Relaxed structures from a DFT study of gaseous SnH2(PH3); name: dihydrido(phosphine)tin

They can include metastable forms and fragments. An ion may have rearranged or come apart. Learned potentials proposed many of the starting structures.

The neutral form of SnH2(PH3) (5 H, 1 P and 1 Sn atoms, singlet), relaxed in ωB97X-D3(BJ):
7
pbc="F F F"
Sn -1.866 0.318 -0.266
H -1.778 -1.018 0.888
H -1.359 1.488 0.958
P 0.75 -0.116 -0.361
H 1.487 -0.271 0.826
H 1.21 -1.252 -1.052
H 1.556 0.849 -0.992

The cation of SnH2(PH3) (5 H, 1 P and 1 Sn atoms, charge +1, doublet), relaxed in ωB97X-D3(BJ):
7
pbc="F F F"
Sn -1.633 0.271 -0.094
H -2.095 -1.15 0.713
H -1.626 1.72 0.792
P 0.909 -0.141 -0.302
H 1.625 -0.292 0.895
H 1.231 -1.292 -1.032
H 1.589 0.884 -0.972

The anion of SnH2(PH3) (5 H, 1 P and 1 Sn atoms, charge -1, doublet), relaxed in ωB97X-D3(BJ):
7
pbc="F F F"
Sn -1.914 0.708 -0.302
H -1.572 -0.719 0.739
H -3.658 0.68 0.118
P 2 0.288 0.117
H 2.791 -0.857 -0.181
H 0.936 -0.451 0.677
H 1.418 0.352 -1.168

The neutral form of SnH(PH3) (4 H, 1 P and 1 Sn atoms, doublet), relaxed in ωB97X-D3(BJ):
6
pbc="F F F"
Sn 0.733 -2.005 -0.347
H 1.315 -1.483 1.245
P -0.305 0.402 -0.238
H -1.069 0.841 -1.335
H -1.214 0.724 0.789
H 0.54 1.521 -0.114

The cation of SnH(PH3) (4 H, 1 P and 1 Sn atoms, charge +1, singlet), relaxed in ωB97X-D3(BJ):
6
pbc="F F F"
Sn 0.732 -2.001 -0.394
H 1.282 -1.547 1.208
P -0.336 0.465 -0.254
H -1.102 0.94 -1.327
H -1.188 0.658 0.844
H 0.612 1.485 -0.078

The anion of SnH(PH3) (4 H, 1 P and 1 Sn atoms, charge -1, triplet), relaxed in ωB97X-D3(BJ):
6
pbc="F F F"
Sn 0.944 -2.709 -0.308
H 1.608 -1.175 0.374
P -0.392 1.162 0.454
H -0.937 -0.138 0.378
H -1.525 1.802 -0.128
H 0.302 1.057 -0.77
